Relaxed point defects in Cu2Ga2Se3S (C2)

Each is one defect in a periodic cell, named by the atoms that it adds and removes. Nearby atoms may have rearranged, and its site needn't be the most stable one. Unless it was free, the lattice is the bulk crystal's, which may come from another functional.

Se in place of one Cu atom (Cu11Ga12S6Se19, charge +1), relaxed in r2SCAN:
48
Lattice="3.6471 -8.3133 4.9467 3.6471 8.3133 4.9467 -4.9415 0 9.8861" pbc="T T T"
Se 1.334 -1.596 3.752
Se 1.172 4.072 3.753
Se -0.131 0.494 3.945
Se 3.635 6.864 4.938
Se 3.632 1.309 4.965
Cu 1.928 2.851 5.694
Cu 1.837 -2.861 5.753
Se 0.067 1.449 6.345
Ga 4.29 -5.542 6.743
Ga 4.204 -0.141 6.815
Ga 4.172 5.391 6.769
S 2.318 -6.754 7.084
S 2.401 -1.465 7.438
S 2.402 4.131 7.466
Ga 0.482 -5.622 8.041
Ga 0.589 -0.2 8.092
Ga 0.572 5.439 8.089
Se -1.325 -1.507 8.69
Se 4.793 1.3 8.66
Se -1.301 4.041 8.697
Cu -3.145 -0.006 9.142
Cu 2.981 -2.771 9.186
Cu 2.967 2.771 9.182
Se 1.166 -4.226 9.886
Se 1.165 1.319 9.896
Se 1.124 6.783 9.976
Cu 5.447 -0.039 10.543
Cu -0.631 -2.779 10.617
Cu -0.642 2.749 10.626
Se 3.634 -1.496 11.124
Se -2.503 1.285 11.067
Se 3.568 4.066 11.115
Ga 1.649 -5.637 11.782
Ga 1.777 -0.104 11.752
Ga 1.644 5.368 11.789
S -0.028 -1.422 12.324
S -0.104 -6.998 12.361
S -0.118 4.031 12.412
Ga -1.802 -0.082 12.939
Ga -1.905 -5.66 12.955
Ga -1.89 5.414 12.96
Se 2.352 1.256 13.669
Cu 0.555 -2.738 14.052
Cu 0.51 2.731 14.15
Se -1.273 -4.142 14.751
Cu 3.011 -0.064 15.596
Se 1.139 -1.496 16.041
Se 1.151 4.078 16.039

Se in place of one Ga atom (Cu12Ga11S6Se19, charge +1), loosely relaxed in r2SCAN:
48
Lattice="3.6471 -8.3133 4.9467 3.6471 8.3133 4.9467 -4.9415 0 9.8861" pbc="T T T"
Se 1.186 -1.435 3.728
Se 1.226 4.143 3.838
Cu -0.699 -0.024 4.28
Se 3.631 1.327 4.962
Cu 1.827 -2.741 5.655
Cu 1.853 2.816 5.694
Se -0.007 1.321 6.154
Se 4.13 -5.815 6.77
Ga 4.219 -0.103 6.832
Ga 4.232 5.459 6.807
S 2.408 -1.423 7.417
S 2.433 4.137 7.43
S 2.163 -7.136 7.521
Ga 0.604 -0.099 8.013
Ga 0.614 5.443 8.017
Ga 0.487 -5.638 8.054
Se -1.27 -1.464 8.675
Se 4.85 1.315 8.693
Se -1.261 4.073 8.671
Cu 2.992 -2.773 9.146
Cu 3.006 2.79 9.146
Cu -3.098 0.023 9.168
Se 1.174 -4.217 9.885
Se 1.225 1.318 9.885
Se 1.138 6.859 9.911
Cu -0.615 -2.761 10.597
Cu 5.454 -0.018 10.624
Cu -0.515 2.811 10.594
Se -2.264 1.264 11.022
Se 3.615 -1.487 11.083
Se 3.635 4.077 11.094
Ga 1.743 -5.652 11.753
Ga 1.75 -0.115 11.769
Ga 1.761 5.439 11.761
S -0.047 -1.452 12.349
S -0.061 -6.964 12.369
S -0.045 4.127 12.37
Ga -1.878 -5.634 12.917
Ga -1.827 -0.123 12.978
Ga -1.837 5.47 12.962
Se 2.288 1.29 13.658
Cu 0.547 -2.76 14.089
Cu 0.461 2.79 14.12
Se -1.315 -4.09 14.726
Se -1.286 6.911 14.834
Cu 2.999 0.021 15.58
Se 1.155 -1.459 16.045
Se 1.162 4.1 16.012

Cu in place of one S atom (Cu13Ga12S5Se18, charge +1), relaxed in r2SCAN:
48
Lattice="3.6471 -8.3133 4.9467 3.6471 8.3133 4.9467 -4.9415 0 9.8861" pbc="T T T"
Se 1.21 -1.452 3.695
Se 1.16 4.097 3.714
Cu -0.578 -0.219 4.521
Se 3.639 1.364 4.934
Se 3.655 -4.209 4.986
Cu 1.852 2.851 5.634
Cu 1.859 -2.742 5.662
Se 0.024 -4.217 6.175
Se 0.008 1.372 6.16
Ga 4.212 -0.074 6.801
Ga 4.221 5.42 6.799
Ga 4.097 -5.743 6.863
Cu 2.403 -7.353 7.386
S 2.414 -1.394 7.414
S 2.415 4.122 7.418
Ga 0.726 -5.746 7.976
Ga 0.616 -0.073 8.026
Ga 0.61 5.423 8.041
Se -1.261 -1.44 8.689
Se 4.819 1.367 8.672
Se -1.301 4.1 8.686
Cu 2.959 -2.748 9.162
Cu -3.058 0.066 9.16
Cu 2.978 2.851 9.201
Se 1.163 -4.216 9.852
Se 1.191 1.36 9.899
Se 1.119 6.881 9.922
Cu 5.396 -0.261 10.267
Cu -0.609 -2.743 10.61
Cu -0.603 2.798 10.608
Se 3.61 -1.462 11.139
Se -2.475 1.356 11.085
Ga 1.733 -5.607 11.745
Ga 1.73 -0.059 11.792
Ga 1.779 5.431 11.795
S -0.053 -6.951 12.359
S -0.058 -1.423 12.36
S -0.055 4.126 12.357
Ga -1.845 -0.058 12.93
Ga -1.888 5.431 12.924
Ga -1.839 -5.612 12.983
Se 2.358 1.351 13.64
Cu 0.493 -2.741 14.113
Cu 0.496 2.805 14.113
Se -1.216 6.875 14.797
Cu 2.957 0.06 15.56
Se 1.151 -1.439 16.032
Se 1.19 4.095 16.043

Cu in place of one S atom (Cu13Ga12S5Se18, charge -1), loosely relaxed in r2SCAN:
48
Lattice="3.6471 -8.3133 4.9467 3.6471 8.3133 4.9467 -4.9415 0 9.8861" pbc="T T T"
Ga 0.331 1.704 2.762
Se 1.33 -1.582 3.778
Cu -0.394 -0.022 4.299
Se 3.616 1.344 4.906
Se 3.628 6.956 4.97
Cu 1.835 2.876 5.648
Cu 1.924 -2.979 5.737
Cu 2.293 -5.879 6.07
Se 0.022 1.35 6.222
Ga 4.174 -0.079 6.785
Ga 4.221 5.48 6.808
S 2.396 -1.431 7.409
S 2.415 4.161 7.414
Ga 0.674 -5.879 7.75
Ga 0.614 5.491 8.001
Ga 0.611 -0.092 8.063
Se 4.832 1.411 8.636
Se 4.778 -4.25 8.654
Se -1.311 -1.398 8.696
Se -1.259 4.096 8.667
Cu 2.922 -2.812 9.145
Cu -3.121 0.117 9.214
Cu 2.96 2.862 9.192
Se 1.133 -4.323 9.761
Se 1.204 7.052 9.786
Se 1.183 1.355 9.918
Cu -0.596 -2.8 10.545
Cu 5.382 0.029 10.524
Cu -0.642 2.799 10.651
Se 3.607 -1.452 11.064
Se 3.48 4.212 11.102
Se -2.481 1.329 11.178
Ga 1.73 -5.6 11.706
Ga 1.676 5.611 11.713
Ga 1.732 -0.104 11.776
S -0.056 -6.945 12.344
S -0.016 -1.512 12.332
S -0.104 4.239 12.323
Ga -1.822 -5.537 12.905
Ga -1.796 -0.15 12.895
Ga -1.968 5.444 13.009
Se 2.301 1.339 13.595
Cu 0.448 2.825 14.014
Cu 0.556 -2.733 14.142
Se -1.198 -4.364 14.884
Cu 2.971 0.07 15.53
Se 1.135 4.111 15.955
Se 1.143 -1.422 16.063

Cu in place of one S atom (Cu13Ga12S5Se18, charge -3), loosely relaxed in r2SCAN:
48
Lattice="3.6471 -8.3133 4.9467 3.6471 8.3133 4.9467 -4.9415 0 9.8861" pbc="T T T"
Ga 0.267 1.993 2.604
Se 1.19 -1.449 3.766
Se 1.191 4.173 3.762
Cu -0.559 0.197 4.201
Se 3.571 1.321 4.883
Se 3.574 7.058 5.005
Cu 1.789 -2.945 5.686
Cu 1.823 2.885 5.667
Cu 2.14 -5.617 6.065
Se 0.03 1.351 6.261
Ga 4.148 -0.104 6.748
Ga 4.198 5.535 6.802
S 2.367 -1.449 7.403
S 2.423 4.181 7.431
Ga 1.364 -7.049 7.911
Ga 0.615 5.518 8.025
Ga 0.602 -0.089 8.088
Se 4.809 1.394 8.542
Se -1.311 -1.432 8.683
Se -1.249 4.117 8.683
Cu 2.855 -2.826 9.179
Cu -3.127 0.101 9.184
Cu 3.009 2.916 9.222
Se 1.149 -4.441 9.705
Se 1.209 1.361 9.922
Se 1.194 6.91 9.925
Cu -0.504 -2.854 10.487
Cu 5.299 0.241 10.623
Cu -0.63 2.812 10.656
Se 3.571 -1.447 11.071
Se -2.494 1.358 11.132
Se 3.581 4.002 11.259
Ga 1.743 -5.55 11.695
Ga 1.765 5.425 11.737
Ga 1.717 -0.061 11.846
S -0.053 -6.927 12.332
S -0.067 -1.48 12.272
S -0.106 4.189 12.395
Ga -1.835 -5.528 12.879
Ga -1.855 -0.126 12.856
Ga -1.925 5.518 13.033
Se 2.349 1.364 13.6
Cu 0.562 -2.685 14.071
Cu 0.442 2.764 14.07
Se -1.233 -4.193 14.736
Cu 2.987 0.065 15.503
Se 1.118 4.156 15.94
Se 1.145 -1.422 16.043

Cu in place of one S atom (Cu13Ga12S5Se18, charge -2, atomic moments summing to 0.7 μB), loosely relaxed in r2SCAN:
48
Lattice="3.6471 -8.3133 4.9467 3.6471 8.3133 4.9467 -4.9415 0 9.8861" pbc="T T T"
Ga 0.305 1.973 2.64
Se 1.188 -1.45 3.767
Se 1.176 4.13 3.763
Cu -0.593 0.205 4.155
Se 3.553 7.026 5
Cu 1.799 -2.922 5.673
Cu 1.843 2.853 5.672
Cu 2.124 -5.607 6.05
Se 0.026 1.345 6.252
Ga 4.151 -0.098 6.751
Ga 4.2 5.52 6.805
S 2.372 -1.439 7.399
S 2.418 4.17 7.427
Ga 1.3 -6.941 7.867
Ga 0.612 5.508 8.01
Ga 0.603 -0.086 8.088
Se 4.804 1.391 8.556
Se -1.311 -1.423 8.696
Se -1.259 4.122 8.692
Cu 2.857 -2.84 9.159
Cu -3.15 0.081 9.202
Cu 2.994 2.903 9.22
Se 1.148 -4.441 9.709
Se 1.184 1.362 9.937
Se 1.201 6.971 9.869
Cu -0.504 -2.849 10.499
Cu 5.289 0.24 10.643
Cu -0.653 2.808 10.668
Se 3.58 -1.451 11.055
Se -2.535 1.36 11.149
Se 3.576 4.029 11.233
Ga 1.747 -5.552 11.703
Ga 1.792 5.489 11.719
Ga 1.718 -0.082 11.834
S -0.046 -6.933 12.349
S -0.068 -1.492 12.294
S -0.078 4.218 12.363
Ga -1.833 -5.547 12.889
Ga -1.853 -0.13 12.87
Ga -1.924 5.49 13.022
Se 2.406 1.34 13.596
Cu 0.497 2.796 14.044
Cu 0.548 -2.691 14.1
Se -1.234 -4.237 14.787
Se -1.315 1.336 14.756
Cu 2.97 0.056 15.537
Se 1.135 4.151 15.958
Se 1.143 -1.429 16.055

Cu in place of one S atom (Cu13Ga12S5Se18, charge -4, atomic moments summing to 0.6 μB), loosely relaxed in r2SCAN:
48
Lattice="3.6471 -8.3133 4.9467 3.6471 8.3133 4.9467 -4.9415 0 9.8861" pbc="T T T"
Ga 0.172 1.655 2.384
Se 1.241 -1.52 3.777
Cu -0.632 0.113 4.087
Se 3.51 1.328 4.895
Se 3.612 6.999 4.999
Cu 1.745 2.914 5.631
Cu 1.826 -2.955 5.714
Cu 2.093 -5.512 6.117
Se -0.019 1.317 6.193
Ga 4.16 -0.055 6.779
Ga 4.212 5.509 6.807
S 2.383 -1.45 7.418
S 2.411 4.157 7.403
Ga 0.599 -0.092 8.043
Ga 0.612 5.508 8
Ga 1.301 -6.681 8.131
Se 4.775 -4.27 8.573
Se -1.313 -1.443 8.659
Se 4.875 1.329 8.67
Se -1.248 4.123 8.68
Cu 2.975 -2.793 9.208
Cu -3.126 0.079 9.153
Cu 3.077 2.893 9.176
Se 1.142 -4.287 9.81
Se 1.257 1.338 9.88
Se 1.157 6.94 9.876
Cu -0.597 -2.811 10.547
Cu -0.544 2.797 10.595
Cu 5.603 0.306 10.958
Se 3.669 -1.381 11.086
Se -2.406 1.342 11.054
Se 3.53 4.043 11.213
Ga 1.74 -5.546 11.702
Ga 1.722 5.454 11.7
Ga 1.742 -0.069 11.825
S -0.057 -6.924 12.32
S -0.057 -1.459 12.291
S -0.117 4.176 12.347
Ga -1.864 -0.107 12.843
Ga -1.849 -5.546 12.926
Ga -1.983 5.451 13.044
Se 2.248 1.364 13.608
Cu 0.558 -2.658 14.094
Cu 0.364 2.776 14.059
Se -1.192 -4.207 14.757
Cu 2.954 0.084 15.499
Se 1.099 4.105 15.955
Se 1.138 -1.414 16.056

Cu in place of one Se atom (Cu13Ga12S6Se17, charge +1), relaxed in r2SCAN:
48
Lattice="3.6471 -8.3133 4.9467 3.6471 8.3133 4.9467 -4.9415 0 9.8861" pbc="T T T"
Se 1.24 -1.436 3.718
Se 1.182 4.038 3.704
Cu -0.642 -0.015 4.214
Se 3.63 -4.214 4.988
Se 3.604 6.871 4.973
Cu 1.835 -2.728 5.679
Cu 1.862 2.792 5.66
Se -0.01 1.31 6.156
Ga 4.384 -5.772 6.758
Ga 4.194 -0.086 6.787
Ga 4.218 5.435 6.848
S 2.47 -6.985 7.415
S 2.409 -1.426 7.446
S 2.395 4.114 7.432
Ga 0.654 -5.658 8.01
Ga 0.593 -0.101 8.011
Ga 0.609 5.442 8.063
Se -1.261 -1.49 8.746
Se 4.791 1.3 8.698
Se -1.343 4.092 8.712
Cu -3.217 -0.186 8.915
Cu 3.003 -2.783 9.169
Cu 2.95 2.787 9.192
Se 1.19 -4.215 9.897
Se 1.136 1.306 9.929
Se 1.181 6.886 9.925
Cu -0.481 2.887 10.557
Cu -0.587 -2.799 10.686
Cu 5.442 0.026 10.655
Cu -2.374 1.276 10.773
Se 3.626 -1.493 11.117
Se 3.641 4.092 11.111
Ga 1.762 -5.648 11.765
Ga 1.758 -0.128 11.817
Ga 1.741 5.431 11.783
S -0.078 -6.924 12.406
S -0.077 -1.407 12.371
S -0.076 4.104 12.396
Ga -1.912 0.036 12.783
Ga -1.933 -5.616 13.004
Ga -1.908 5.438 12.962
Se 2.399 1.317 13.65
Cu 0.435 -2.745 14.115
Cu 0.52 2.76 14.128
Se -1.31 1.341 14.791
Cu 3.026 0.028 15.611
Se 1.156 -1.443 16.041
Se 1.157 4.076 16.05

Cu in place of one Se atom (Cu13Ga12S6Se17, charge -1), relaxed in r2SCAN:
48
Lattice="3.6471 -8.3133 4.9467 3.6471 8.3133 4.9467 -4.9415 0 9.8861" pbc="T T T"
Se 1.275 -1.594 3.754
Se 1.275 4.045 3.944
Cu -0.59 -0.086 4.204
Cu 3.636 -3.986 4.939
Se 3.646 1.27 4.944
Se 3.646 6.919 4.946
Cu 1.718 -2.699 5.844
Cu 1.903 2.699 5.812
Se 0.019 1.249 6.148
Ga 4.008 -5.27 6.812
Ga 4.237 5.403 6.75
Ga 4.27 -0.073 6.867
S 2.428 -6.996 7.481
S 2.449 -1.42 7.506
S 2.438 4.114 7.483
Ga 0.597 -0.127 8.048
Ga 0.605 5.417 8.018
Ga 0.612 -5.741 8.05
Se 4.978 1.374 8.644
Se -1.308 -1.464 8.674
Se -1.3 4.022 8.65
Cu 3.055 2.698 9.146
Cu 3.032 -2.822 9.199
Cu -3.118 0.081 9.155
Se 1.175 -4.25 9.887
Se 1.17 1.344 9.887
Se 1.179 6.858 9.886
Cu -0.679 -2.829 10.576
Cu 5.473 0.078 10.625
Cu -0.707 2.701 10.624
Se 3.655 -1.46 11.102
Se -2.637 1.385 11.131
Se 3.645 4.018 11.122
Ga 1.738 -5.74 11.723
Ga 1.746 -0.127 11.727
Ga 1.742 5.415 11.755
S -0.072 -7 12.293
S -0.107 -1.419 12.267
S -0.091 4.115 12.288
Ga -1.925 -0.066 12.905
Ga -1.667 -5.286 12.962
Ga -1.886 5.406 13.025
Se 2.331 1.247 13.627
Cu 0.628 -2.693 13.934
Cu 0.449 2.701 13.957
Cu 2.955 -0.083 15.569
Se 1.074 4.041 15.829
Se 1.085 -1.589 16.021

Cu in place of one Se atom (Cu13Ga12S6Se17, charge -3), loosely relaxed in r2SCAN:
48
Lattice="3.6471 -8.3133 4.9467 3.6471 8.3133 4.9467 -4.9415 0 9.8861" pbc="T T T"
Cu 0.89 0.32 2.023
Se 1.185 3.82 3.48
Se 1.182 -1.52 3.726
Cu -0.667 -0.021 4.097
Se 3.638 -4.202 4.961
Se 3.581 1.288 4.977
Se 3.605 6.755 4.964
Cu 1.818 2.822 5.578
Cu 1.822 -2.772 5.718
Se -0.042 1.292 6.145
Ga 4.194 -0.053 6.828
Ga 4.187 5.382 6.901
S 2.383 -6.901 7.418
S 2.373 4.045 7.412
S 2.386 -1.43 7.474
Ga 0.606 5.443 7.996
Ga 0.576 -5.74 8.066
Ga 0.584 -0.069 8.057
Se 4.858 1.32 8.738
Se -1.22 4.062 8.734
Se -1.379 -1.303 8.782
Cu 3.071 -2.942 9.068
Cu 2.99 2.81 9.223
Cu -3.366 0.27 9.496
Se 1.153 -4.232 9.915
Se 1.171 1.357 9.941
Se 1.144 6.881 9.916
Cu -0.613 -2.718 10.624
Cu 5.548 -0.001 10.696
Cu -0.776 2.603 10.849
Ga -3.155 2.368 10.86
Se 3.673 -1.522 11.002
Se 3.588 4.111 11.201
Ga 1.785 -0.198 11.745
Ga 1.747 -5.642 11.809
Ga 1.715 5.518 11.857
Ga -1.609 0.635 12.288
S -0.087 -6.961 12.413
S -0.022 -1.389 12.352
S -0.038 4.147 12.404
Ga -1.877 -5.56 13.004
Ga -1.984 5.318 12.99
Se 2.29 1.261 13.641
Cu 0.472 -2.774 14.075
Cu 0.423 2.743 14.154
Cu 2.973 0.001 15.614
Se 1.162 4.081 16.029
Se 1.119 -1.484 16.087

Cu in place of one Se atom (Cu13Ga12S6Se17, charge -2, atomic moments summing to 0.7 μB), loosely relaxed in r2SCAN:
48
Lattice="3.6471 -8.3133 4.9467 3.6471 8.3133 4.9467 -4.9415 0 9.8861" pbc="T T T"
Cu 0.9 0.281 2.045
Se 1.199 3.837 3.464
Se 1.243 -1.489 3.688
Cu -0.654 -0.029 4.115
Se 3.581 1.313 4.97
Se 3.615 6.779 4.957
Cu 1.809 2.836 5.575
Cu 1.847 -2.772 5.727
Se -0.036 1.294 6.142
Ga 4.199 -0.058 6.818
Ga 4.185 5.384 6.885
S 2.378 -6.929 7.407
S 2.367 4.05 7.416
S 2.4 -1.426 7.473
Ga 0.59 -5.731 8.057
Ga 0.583 -0.078 8.051
Ga 0.597 5.405 8.053
Se 4.848 1.308 8.733
Se -1.383 -1.314 8.773
Se -1.278 4.03 8.766
Cu 3.069 -2.94 9.071
Cu 2.993 2.808 9.217
Cu -3.36 0.306 9.511
Se 1.156 -4.228 9.916
Se 1.175 1.354 9.93
Se 1.158 6.882 9.911
Cu -0.617 -2.712 10.623
Cu 5.51 -0.035 10.696
Cu -0.826 2.549 10.827
Se 3.657 -1.574 11.05
Ga -3.298 2.364 10.978
Se 3.603 4.12 11.186
Ga 1.798 -0.186 11.744
Ga 1.74 -5.657 11.798
Ga 1.714 5.509 11.849
S -0.043 -1.355 12.341
Ga -1.522 0.666 12.343
S -0.087 -6.968 12.42
S -0.054 4.135 12.383
Ga -1.888 -5.579 12.988
Ga -1.965 5.345 12.968
Se 2.299 1.274 13.633
Cu 0.465 -2.731 14.063
Cu 0.432 2.754 14.14
Se -1.275 -4.205 14.829
Cu 2.991 0.013 15.598
Se 1.161 4.083 16.027
Se 1.132 -1.463 16.066

Cu in place of one Ga atom (Cu13Ga11S6Se18, charge -2), relaxed in r2SCAN:
48
Lattice="3.6471 -8.3133 4.9467 3.6471 8.3133 4.9467 -4.9415 0 9.8861" pbc="T T T"
Se 1.188 -1.441 3.738
Se 1.181 4.052 3.718
Cu -0.69 0.027 4.207
Se 3.616 1.312 4.934
Se 3.669 -4.232 4.978
Cu 1.882 -2.781 5.637
Cu 1.847 2.838 5.659
Se -0.004 1.32 6.149
Cu 4.152 -5.685 6.845
Ga 4.236 -0.101 6.797
Ga 4.222 5.481 6.815
S 2.397 -6.983 7.416
S 2.422 -1.433 7.404
S 2.431 4.131 7.433
Ga 0.64 -5.733 8.007
Ga 0.624 -0.103 8.008
Ga 0.603 5.436 8.023
Se -1.269 -1.46 8.668
Se 4.858 1.303 8.671
Se -1.272 4.074 8.695
Cu 3.019 -2.779 9.137
Cu -3.091 0.058 9.186
Cu 3.019 2.787 9.165
Se 1.172 -4.228 9.873
Se 1.209 1.328 9.885
Se 1.169 6.862 9.909
Cu -0.627 -2.771 10.608
Cu 5.471 0.006 10.638
Cu -0.632 2.741 10.638
Se 3.616 -1.481 11.096
Se -2.508 1.347 11.104
Se 3.649 4.074 11.118
Ga 1.744 -5.64 11.76
Ga 1.745 -0.114 11.771
Ga 1.748 5.405 11.769
S -0.062 -6.954 12.363
S -0.049 -1.441 12.357
S -0.075 4.119 12.359
Ga -1.881 -0.073 12.864
Ga -1.85 -5.566 13.014
Ga -1.936 5.407 13.019
Se 2.325 1.309 13.639
Cu 0.472 -2.784 14.104
Cu 0.466 2.782 14.109
Se -1.278 6.906 14.827
Cu 3.006 0.012 15.576
Se 1.168 -1.481 16.047
Se 1.141 4.089 16.028

Cu in place of one Ga atom (Cu13Ga11S6Se18, charge -1, atomic moments summing to 0.9 μB), relaxed in r2SCAN:
48
Lattice="3.6471 -8.3133 4.9467 3.6471 8.3133 4.9467 -4.9415 0 9.8861" pbc="T T T"
Se 1.186 -1.445 3.734
Se 1.188 4.046 3.718
Cu -0.689 0.021 4.211
Se 3.625 1.322 4.936
Cu 1.884 -2.766 5.639
Cu 1.851 2.83 5.66
Se -0.005 1.321 6.149
Cu 4.166 -5.662 6.823
Ga 4.232 -0.093 6.804
Ga 4.223 5.464 6.812
S 2.431 -7 7.401
S 2.423 -1.437 7.417
S 2.42 4.13 7.435
Ga 0.665 -5.725 7.992
Ga 0.61 -0.104 8.007
Ga 0.598 5.442 8.03
Se -1.277 -1.465 8.685
Se 4.845 1.306 8.684
Se -1.292 4.078 8.696
Cu 3.013 -2.796 9.146
Cu -3.098 0.042 9.199
Cu 3.006 2.788 9.172
Se 1.176 -4.238 9.872
Se 1.189 1.333 9.885
Se 1.168 6.869 9.912
Cu -0.614 -2.781 10.612
Cu 5.467 -0.007 10.638
Cu -0.637 2.741 10.628
Se 3.617 -1.485 11.09
Se -2.51 1.345 11.101
Se 3.657 4.082 11.113
Ga 1.738 -5.65 11.765
Ga 1.754 -0.1 11.772
Ga 1.745 5.412 11.772
S -0.05 -1.427 12.348
S -0.072 -6.959 12.374
S -0.078 4.116 12.358
Ga -1.881 -0.075 12.888
Ga -1.863 -5.574 13.009
Ga -1.933 5.417 13.006
Se 2.353 1.317 13.636
Cu 0.469 -2.77 14.097
Cu 0.482 2.776 14.1
Se -1.284 6.896 14.828
Se -1.27 -4.219 14.858
Cu 3.005 0.014 15.576
Se 1.162 -1.472 16.043
Se 1.151 4.08 16.024

Ga in place of one S atom (Cu12Ga13S5Se18, charge +1), relaxed in r2SCAN:
48
Lattice="3.6471 -8.3133 4.9467 3.6471 8.3133 4.9467 -4.9415 0 9.8861" pbc="T T T"
Se 1.24 -1.44 3.686
Cu -0.592 -0.232 4.46
Se 3.559 1.378 4.957
Cu 1.856 -2.744 5.647
Cu 1.789 2.893 5.621
Se -0.036 1.378 6.107
Ga 4.331 -5.795 6.756
Ga 4.2 -0.054 6.803
Ga 4.212 5.446 6.791
Ga 2.396 -7.195 7.377
S 2.404 -1.387 7.389
S 2.403 4.146 7.394
Ga 0.47 -5.797 8.03
Ga 0.614 -0.051 7.989
Ga 0.59 5.446 7.997
Se 4.813 -4.207 8.61
Se -1.261 -1.412 8.65
Se 4.843 1.378 8.686
Cu 2.944 -2.758 9.126
Cu -3.069 0.093 9.137
Cu 3.015 2.898 9.17
Se 1.125 -4.211 9.82
Se 1.25 1.38 9.839
Se 1.079 6.912 9.876
Cu 5.39 -0.256 10.312
Cu -0.489 2.881 10.548
Cu -0.632 -2.734 10.574
Se -2.269 1.358 11.016
Se 3.555 -1.456 11.097
Se 3.639 4.114 11.122
Ga 1.699 -5.588 11.713
Ga 1.672 -0.04 11.756
Ga 1.762 5.473 11.757
S -0.071 -6.935 12.34
S -0.07 -1.435 12.334
S -0.065 4.177 12.335
Ga -1.808 -0.032 12.916
Ga -1.899 5.465 12.912
Ga -1.837 -5.576 12.965
Se 2.348 -4.2 13.593
Se 2.133 1.353 13.657
Cu 0.499 -2.729 14.095
Cu 0.356 2.884 14.126
Se -1.208 6.905 14.793
Se -1.267 -4.196 14.855
Cu 2.942 0.092 15.538
Se 1.129 -1.414 16.022
Se 1.162 4.116 16.025

Ga in place of one S atom (Cu12Ga13S5Se18, charge -1), loosely relaxed in r2SCAN:
48
Lattice="3.6471 -8.3133 4.9467 3.6471 8.3133 4.9467 -4.9415 0 9.8861" pbc="T T T"
Se 1.313 -1.515 3.715
Cu -0.581 -0.326 4.399
Se 3.563 1.375 4.976
Cu 1.778 2.877 5.644
Cu 1.899 -2.789 5.687
Se -0.063 1.349 6.046
Ga 4.208 -0.053 6.829
Ga 4.227 5.477 6.782
Ga 4.137 -5.734 6.888
Ga 2.404 -7.364 7.389
S 2.396 -1.385 7.389
S 2.405 4.181 7.386
Ga 0.681 -5.724 7.915
Ga 0.589 -0.046 7.958
Ga 0.585 5.475 8.001
Se -1.281 4.096 8.645
Se 4.855 -4.136 8.657
Se -1.281 -1.399 8.654
Se 4.865 1.341 8.74
Cu 2.903 -2.788 9.09
Cu 3.033 2.883 9.128
Cu -3.053 0.148 9.156
Se 1.072 -4.165 9.847
Se 1.25 1.375 9.808
Se 1.049 6.896 9.915
Cu 5.391 -0.326 10.4
Cu -0.519 2.826 10.545
Cu -0.674 -2.7 10.621
Se 3.489 -1.523 11.068
Se -2.358 1.403 11.071
Se 3.599 4.17 11.073
Ga 1.699 -5.568 11.678
Ga 1.712 -0.017 11.758
Ga 1.726 5.464 11.757
S -0.074 -6.912 12.336
S -0.068 -1.366 12.337
S -0.068 4.132 12.333
Ga -1.846 -0.015 12.911
Ga -1.858 5.47 12.917
Ga -1.846 -5.566 12.999
Se 2.23 1.404 13.596
Cu 0.527 -2.711 14.053
Cu 0.395 2.828 14.121
Se -1.217 -4.174 14.839
Se -1.185 6.896 14.758
Cu 2.909 0.147 15.514
Se 1.138 -1.403 16.016
Se 1.145 4.095 16.026

Ga in place of one S atom (Cu12Ga13S5Se18, charge -3), relaxed in r2SCAN:
48
Lattice="3.6471 -8.3133 4.9467 3.6471 8.3133 4.9467 -4.9415 0 9.8861" pbc="T T T"
Se 1.294 -1.534 3.744
Cu -0.563 -0.177 4.366
Se 3.511 1.38 4.887
Cu 1.753 2.89 5.634
Cu 1.911 -2.815 5.719
Se -0.042 1.334 6.111
Ga 4.032 -5.785 6.84
Ga 4.194 -0.016 6.76
Ga 4.204 5.514 6.78
Ga 2.406 -7.397 7.404
S 2.406 -1.376 7.397
S 2.403 4.181 7.384
Ga 0.765 -5.784 7.939
Ga 0.61 -0.022 8.024
Ga 0.602 5.507 8.007
Se 4.836 -4.161 8.618
Se -1.298 -1.412 8.644
Se -1.256 4.106 8.65
Se 4.846 1.344 8.672
Cu 2.91 -2.803 9.087
Cu -3.116 0.092 9.133
Cu 3.045 2.898 9.138
Se 1.049 -4.151 9.878
Se 1.292 1.38 9.894
Se 1.13 6.902 9.924
Cu 5.383 -0.157 10.424
Cu -0.534 2.799 10.544
Cu -0.698 -2.687 10.623
Se -2.395 1.383 11.012
Se 3.52 -1.522 11.052
Se 3.615 4.155 11.104
Ga 1.719 -5.57 11.677
Ga 1.722 5.434 11.745
Ga 1.765 -0.029 11.816
S -0.071 -6.909 12.334
S -0.07 -1.35 12.333
S -0.066 4.085 12.332
Ga -1.909 -0.032 12.854
Ga -1.855 5.436 12.933
Ga -1.858 -5.565 12.989
Se 2.256 1.381 13.663
Cu 0.562 -2.678 14.05
Cu 0.396 2.798 14.122
Se -1.181 -4.154 14.794
Se -1.271 6.911 14.755
Cu 2.977 0.086 15.54
Se 1.155 -1.411 16.028
Se 1.115 4.106 16.017
